Relaxed crystal structures

SiB2O5 (P-421m), relaxed in PBEsol:
{"group": "P-42_1m", "cell": {"a": 6.842, "c": 5.834}, "sites": [["Si", "2a", 0, 0, 0], ["B", "4e", 0.1399, 0.3601, 0.8346], ["O", "2c", 0, 0.5, 0.8253], ["O", "8f", 0.091, 0.1662, 0.8344]]}

GaAlSiO5 (P-1), relaxed in r2SCAN:
{"group": "P-1", "cell": {"a": 7.224, "b": 7.956, "c": 5.691, "alpha": 89.77, "beta": 101.37, "gamma": 106.1}, "sites": [["Al", "2i", 0.3264, 0.7064, 0.4569], ["Ga", "2i", 0.3029, 0.7006, 0.9527], ["Ga", "2i", 0.1037, 0.3831, 0.6377], ["Al", "2i", 0.1136, 0.9197, 0.1658], ["Si", "2i", 0.294, 0.0619, 0.705], ["Si", "2i", 0.2902, 0.3296, 0.1895], ["O", "2i", 0.1092, 0.1472, 0.1285], ["O", "2i", 0.1269, 0.6914, 0.1838], ["O", "2i", 0.2811, 0.4501, 0.9575], ["O", "2i", 0.2846, 0.9423, 0.9387], ["O", "2i", 0.1052, 0.1436, 0.6692], ["O", "2i", 0.1276, 0.633, 0.6365], ["O", "2i", 0.2842, 0.4488, 0.4184], ["O", "2i", 0.2887, 0.9455, 0.4686], ["O", "2i", 0.4966, 0.2732, 0.2526], ["O", "2i", 0.4954, 0.2272, 0.7452]]}

GaAlSiO5 (P-1), relaxed in PBEsol:
{"group": "P-1", "cell": {"a": 7.227, "b": 7.97, "c": 5.686, "alpha": 90.3, "beta": 100.87, "gamma": 105.73}, "sites": [["Ga", "2i", 0.3327, 0.7032, 0.4617], ["Al", "2i", 0.2946, 0.6977, 0.9493], ["Al", "2i", 0.0987, 0.386, 0.6404], ["Ga", "2i", 0.1164, 0.9225, 0.172], ["Si", "2i", 0.2983, 0.0667, 0.7115], ["Si", "2i", 0.2899, 0.3345, 0.1862], ["O", "2i", 0.1097, 0.1536, 0.1298], ["O", "2i", 0.1218, 0.6825, 0.1811], ["O", "2i", 0.2706, 0.4559, 0.9559], ["O", "2i", 0.2852, 0.9331, 0.9296], ["O", "2i", 0.1133, 0.1551, 0.6641], ["O", "2i", 0.1185, 0.6272, 0.643], ["O", "2i", 0.2825, 0.4387, 0.4318], ["O", "2i", 0.2994, 0.9526, 0.4733], ["O", "2i", 0.4982, 0.2785, 0.2318], ["O", "2i", 0.5008, 0.2311, 0.7682]]}

Ga2SiO5 (P-1), relaxed in PBEsol:
{"group": "P-1", "cell": {"a": 7.328, "b": 8.066, "c": 5.802, "alpha": 90.01, "beta": 101.1, "gamma": 105.86}, "sites": [["Ga", "2i", 0.3335, 0.7048, 0.4609], ["Ga", "2i", 0.3004, 0.7, 0.952], ["Ga", "2i", 0.103, 0.3828, 0.6388], ["Ga", "2i", 0.119, 0.9255, 0.1736], ["Si", "2i", 0.2961, 0.064, 0.7098], ["Si", "2i", 0.289, 0.3322, 0.1871], ["O", "2i", 0.1093, 0.1538, 0.1301], ["O", "2i", 0.1266, 0.6893, 0.1848], ["O", "2i", 0.2763, 0.4519, 0.9593], ["O", "2i", 0.2869, 0.9405, 0.9342], ["O", "2i", 0.1096, 0.1463, 0.6663], ["O", "2i", 0.1246, 0.6292, 0.6408], ["O", "2i", 0.2848, 0.4419, 0.4228], ["O", "2i", 0.2962, 0.9508, 0.4768], ["O", "2i", 0.4937, 0.2754, 0.2397], ["O", "2i", 0.4943, 0.2286, 0.757]]}

Y2SiO5 (P21/c), relaxed in PBEsol:
{"group": "P2_1/c", "cell": {"a": 9.022, "b": 6.834, "c": 6.665, "beta": 105.92}, "sites": [["Y", "4e", 0.1253, 0.1395, 0.4414], ["Y", "4e", 0.5277, 0.6251, 0.2324], ["Si", "4e", 0.2006, 0.5892, 0.4735], ["O", "4e", 0.2085, 0.4271, 0.6621], ["O", "4e", 0.1241, 0.4493, 0.2735], ["O", "4e", 0.3863, 0.6352, 0.5092], ["O", "4e", 0.1045, 0.7848, 0.4815], ["O", "4e", 0.3864, 0.3814, 0.0607]]}
